Relaxed structures from a DFT study of P substituting for Al at the Σ3 (112)[1-10] symmetric tilt grain boundary in CsCl-type RuAl

They can include metastable forms and reference structures, such as a clean host or a free molecule. Learned potentials proposed many of the starting structures, and made any amorphous part.

A bicrystal and its third vector (Al87PRu88), relaxed in r2SCAN:
176
Lattice="8.4373 5.1668 0.0061 -8.4373 5.1668 0.0061 0 0.0318 27.0546" pbc="T T T"
Al 1.055 0.949 0
Ru -5.273 5.133 1.25
Ru -1.055 5.133 1.25
Ru 7.383 5.133 1.249
Ru 3.163 5.133 1.256
Al -1.055 2.57 1.356
Al 3.163 2.57 1.362
Al -1.054 7.737 1.362
Al 3.164 7.737 1.363
Ru 1.054 1.678 2.456
Al -3.164 4.266 2.512
Al 1.053 4.267 2.517
Al 5.273 4.268 2.512
Ru -3.164 6.844 2.453
Ru 1.055 6.845 2.456
Ru 5.273 6.845 2.456
Al 1.055 9.434 2.517
Al -1.056 0.876 3.741
Ru -5.273 3.453 3.732
Ru -1.055 3.453 3.732
Ru 3.163 3.454 3.736
Al -1.055 6.042 3.746
Al 3.165 6.043 3.747
Ru -1.054 8.62 3.736
Al -5.274 6.042 3.752
Al -3.164 2.57 4.92
Al 1.054 2.571 4.923
Ru -7.383 5.162 4.924
Ru -3.164 5.161 4.926
Ru 1.055 5.162 4.93
Ru 5.273 5.161 4.926
Al -3.164 7.735 4.912
Al 1.055 7.738 4.923
Ru -1.054 1.736 6.163
Al -5.274 4.319 6.161
Al -1.055 4.319 6.161
Al 3.162 4.323 6.17
Ru -5.272 6.905 6.174
Ru -1.056 6.905 6.168
Ru 3.163 6.902 6.169
Al -1.053 9.489 6.17
Ru 5.273 3.424 7.348
Al 1.059 0.851 7.362
Ru -3.164 3.434 7.367
Ru 1.056 3.435 7.371
Al -3.164 6.015 7.366
Al 1.05 6.018 7.362
Al 5.273 6.017 7.37
Ru 1.053 8.601 7.371
Al -1.06 2.602 8.608
Al 3.167 2.602 8.618
Ru -5.269 5.178 8.6
Ru -1.06 5.178 8.594
Ru 3.152 5.176 8.605
Ru 7.394 5.176 8.605
Al -1.058 7.769 8.618
Al 3.168 7.768 8.614
Al 5.273 4.34 9.701
Ru 1.05 1.725 9.795
Al -3.164 4.309 9.791
Al 1.066 4.292 9.796
Ru 1.058 6.891 9.795
Ru 5.273 6.891 9.813
Al 1.043 9.459 9.796
Ru -3.164 6.919 9.852
Al -1.063 0.891 11.022
Al -5.323 6.03 10.991
Al -1.006 6.03 10.985
Al 3.171 6.058 11.028
Ru -5.27 3.488 11.075
Ru -1.059 3.488 11.075
Ru 3.258 3.461 11.128
Ru -1.149 8.627 11.128
P -3.164 7.719 12.087
Al -3.164 2.585 12.18
Al 1.067 2.606 12.163
Ru -3.164 5.311 12.232
Al 1.042 7.773 12.163
Ru 5.273 5.083 12.269
Ru -7.39 5.204 12.267
Ru 1.062 5.204 12.261
Ru -1.059 1.717 13.525
Al -5.242 4.294 13.509
Al -1.086 4.294 13.509
Ru -5.209 6.899 13.493
Ru -1.12 6.899 13.487
Ru 3.168 6.884 13.531
Al 3.108 4.315 13.575
Al -0.999 9.482 13.575
Ru -7.346 5.272 14.801
Ru -3.164 5.27 14.802
Ru 1.018 5.272 14.795
Ru 5.273 5.278 14.777
Al -3.164 2.671 14.887
Al 1.063 2.659 14.877
Al 1.046 7.826 14.877
Al -3.164 7.856 14.854
Al -1.043 0.959 16.036
Ru 3.168 3.547 15.981
Ru -5.28 3.55 15.972
Ru -1.048 3.55 15.972
Al -5.264 6.135 16.037
Al -1.064 6.135 16.03
Al 3.152 6.126 16.042
Ru -1.059 8.713 15.981
Ru 1.06 1.781 17.262
Al -3.164 4.357 17.258
Al 1.059 4.358 17.265
Al 5.273 4.362 17.253
Ru 1.049 6.948 17.262
Ru 5.273 6.944 17.259
Ru -3.164 6.953 17.255
Al 1.05 9.525 17.265
Al -1.055 2.661 18.436
Al 3.166 2.661 18.446
Al -1.057 7.828 18.446
Al 3.163 7.828 18.442
Ru -5.274 5.237 18.458
Ru -1.055 5.237 18.452
Ru 3.163 5.237 18.454
Ru 7.383 5.237 18.454
Al 1.055 0.911 19.692
Ru -3.164 3.497 19.68
Ru 1.054 3.496 19.688
Ru 5.273 3.498 19.681
Al -3.164 6.08 19.686
Al 1.054 6.078 19.692
Al 5.273 6.079 19.692
Ru 1.054 8.663 19.688
Ru -1.055 1.799 20.881
Al -5.273 4.384 20.879
Al -1.055 4.384 20.879
Al 3.164 4.383 20.887
Ru -5.273 6.965 20.894
Ru -1.056 6.965 20.888
Ru 3.164 6.966 20.887
Al -1.055 9.55 20.887
Al -3.164 2.633 22.127
Al 1.054 2.632 22.133
Ru -7.383 5.223 22.117
Ru -3.164 5.225 22.116
Ru 1.054 5.223 22.123
Ru 5.273 5.224 22.118
Al -3.164 7.8 22.132
Al 1.054 7.799 22.133
Al -1.055 0.937 23.303
Ru -5.274 3.514 23.311
Ru -1.055 3.514 23.311
Ru 3.163 3.514 23.318
Al -5.274 6.103 23.316
Al -1.055 6.103 23.31
Al 3.164 6.104 23.309
Ru -1.054 8.681 23.318
Al -3.164 4.328 24.53
Al 1.054 4.329 24.537
Al 5.273 4.328 24.53
Al 1.055 9.496 24.537
Ru 1.054 1.74 24.599
Ru -3.164 6.906 24.598
Ru 1.054 6.907 24.599
Ru 5.273 6.906 24.6
Al -1.055 2.631 25.686
Al 3.164 2.631 25.693
Al -1.055 7.798 25.693
Al 3.164 7.798 25.692
Ru -5.273 5.193 25.794
Ru -1.056 5.193 25.794
Ru 3.164 5.194 25.8
Ru 7.382 5.194 25.794
Ru -3.164 3.545 27.049
Ru 5.273 3.546 27.049
Ru 1.055 3.545 27.054
Al -3.164 6.147 27.053
Al 1.053 6.147 27.055
Al 5.273 6.148 27.056
Ru 1.054 8.712 27.054
